Relaxed surfaces of LaCuAl3 (P21/m)

Miller indices refer to the conventional cell with roughly a = 4.3 Å, b = 4.3 Å, c = 53.3 Å, beta = 90.0°. A slab's termination, or an adsorbate's site, needn't be the most stable one. Unless it was free, the lattice is the bulk crystal's, which may come from another functional.

A (001) slab (30 Al, 10 Cu and 10 La atoms), relaxed in r2SCAN:
50
Lattice="4.2998 0 0 0 4.3263 0 0 0 65.6504" pbc="T T F"
La 1.075 1.069 7.864
Al 3.225 3.233 8.605
Al 3.225 1.07 10.322
Al 1.075 3.232 10.326
Cu 1.075 1.069 11.498
La 3.225 3.232 12.984
Al 1.075 1.069 13.933
Al 3.225 1.069 15.607
Al 1.075 3.232 15.602
Cu 3.225 3.232 16.808
La 1.075 1.069 18.259
Al 3.225 3.232 19.238
Al 3.225 1.069 20.897
Al 1.075 3.233 20.903
Cu 1.075 1.07 22.114
La 3.225 3.232 23.549
Al 1.075 1.068 24.538
Al 3.225 1.067 26.199
Al 1.075 3.229 26.194
Cu 3.225 3.229 27.407
La 1.075 1.066 28.84
Al 3.225 3.269 29.813
Al 3.225 1.157 31.404
Al 1.075 3.04 31.425
Cu 1.075 0.829 32.723
Cu 3.225 3.483 32.927
Al 3.225 1.272 34.225
Al 1.075 3.155 34.247
Al 1.075 1.043 35.837
La 3.225 3.247 36.81
Cu 1.075 1.083 38.243
Al 3.225 1.083 39.457
Al 1.075 3.245 39.451
Al 3.225 3.245 41.112
La 1.075 1.08 42.101
Cu 3.225 3.242 43.537
Al 3.225 1.079 44.747
Al 1.075 3.243 44.753
Al 1.075 1.08 46.412
La 3.225 3.243 47.391
Cu 1.075 1.08 48.842
Al 3.225 1.08 50.048
Al 1.075 3.243 50.043
Al 3.225 3.243 51.717
La 1.075 1.08 52.666
Cu 3.225 3.243 54.152
Al 3.225 1.08 55.324
Al 1.075 3.243 55.328
Al 1.075 1.079 57.046
La 3.225 3.243 57.787
